Relaxed structures: P63/mmc Ti(0001) on P63/mmc Hf2S(0001)

4 cells of Ti(0001) on 3 of Hf2S(0001), with [2-1-10] along [1-100]; the film is strained by −0.5% and −0.5% in the plane and +0.4% along its normal. The learned potential PET-MAD placed the film on the substrate, for up to three pairs of terminations. DFT then relaxed up to 6 Å on each side of the interface, with the rest of the substrate held and the rest of the film rigid, and the same atoms of each slab alone.

The interface (Hf12S6Ti20), relaxed in r2SCAN+rVV10:
38
Lattice="0 5.8296 0 -5.0486 -2.9148 0 0 0 34.56" pbc="T T F"
S -3.368 -0.004 6.511
S -1.685 2.911 6.511
S -0.002 5.826 6.511
Hf -5.048 -0.974 8.046
Hf -3.365 1.94 8.046
Hf -1.682 4.855 8.046
Hf -3.366 -1.944 10.456
Hf -1.683 0.971 10.456
Hf 0 3.886 10.456
S -3.385 0.005 12.211
S -1.667 2.922 12.212
S -0.001 5.806 12.211
Hf -1.685 0.966 13.929
Hf -3.368 3.877 13.934
Hf -5.046 0.966 14.028
Hf -1.804 -0.917 16.321
Hf -0.009 1.761 16.324
Hf -3.23 1.996 16.339
Ti -5.016 0.788 18.692
Ti -4.981 -2.237 18.94
Ti -2.616 -0.705 18.976
Ti -2.422 2.237 18.99
Ti -3.364 0.751 21.148
Ti -0.765 2.204 21.148
Ti -0.819 5.086 21.129
Ti -3.343 3.638 21.213
Ti -5.021 -2.181 23.493
Ti -2.497 -0.723 23.493
Ti -5.021 0.734 23.493
Ti -2.497 2.192 23.493
Ti -3.34 0.731 25.86
Ti -0.815 2.189 25.86
Ti -3.34 3.646 25.86
Ti -0.815 5.104 25.86
Ti -5.031 -2.188 28.036
Ti -2.507 -0.73 28.036
Ti -5.031 0.727 28.036
Ti -2.507 2.185 28.036

The strained slab of P63/mmc Ti(0001) alone (Ti20), relaxed in r2SCAN+rVV10:
20
Lattice="0 5.8296 0 -5.0486 -2.9148 0 0 0 22.4" pbc="T T F"
Ti -5.047 -2.295 6.673
Ti -2.523 -0.842 6.671
Ti -5.046 0.616 6.672
Ti -2.523 2.077 6.673
Ti -3.369 0.608 8.826
Ti -0.846 2.067 8.828
Ti -3.37 3.523 8.828
Ti -0.845 4.981 8.825
Ti -2.527 -0.85 11.201
Ti -0.002 0.608 11.201
Ti -2.527 2.065 11.201
Ti -0.002 3.523 11.201
Ti -3.37 0.605 13.567
Ti -0.845 2.063 13.567
Ti -3.37 3.52 13.567
Ti -0.845 4.977 13.567
Ti -2.537 -0.856 15.744
Ti -0.013 0.601 15.744
Ti -2.537 2.059 15.744
Ti -0.013 3.516 15.744

The interface (Hf12S6Ti20), relaxed in r2SCAN+rVV10:
38
Lattice="0 5.8296 0 -5.0486 -2.9148 0 0 0 34.56" pbc="T T F"
Hf -3.365 -1.943 6.773
Hf -1.683 0.972 6.773
Hf 0 3.887 6.773
Hf -5.046 -0.972 9.077
Hf -3.363 1.942 9.077
Hf -1.68 4.857 9.077
S -3.366 -0.002 10.843
S -1.683 2.913 10.843
S 0 5.828 10.843
Hf -5.048 -0.975 12.615
Hf -3.369 1.943 12.616
Hf -1.681 4.857 12.614
Hf -1.702 0.985 14.952
Hf -3.346 3.894 14.955
Hf -0.005 3.868 14.957
S -0.003 0.007 16.529
S -3.367 -0.001 16.714
S -1.683 2.913 16.738
Ti -2.642 -1.502 18.594
Ti -5.025 0.119 18.597
Ti -2.434 1.372 18.593
Ti -0.007 5.802 18.875
Ti -3.365 -0.005 20.895
Ti -0.825 1.506 20.964
Ti -3.324 2.862 20.968
Ti -0.904 4.343 20.976
Ti -2.525 1.448 23.268
Ti -0.001 2.906 23.268
Ti -2.525 4.363 23.268
Ti -0.001 5.821 23.268
Ti -3.368 -0.012 25.635
Ti -0.844 1.446 25.635
Ti -3.368 2.903 25.635
Ti -0.844 4.361 25.635
Ti -2.535 1.442 27.811
Ti -0.011 2.899 27.811
Ti -2.535 4.356 27.811
Ti -0.011 5.814 27.811
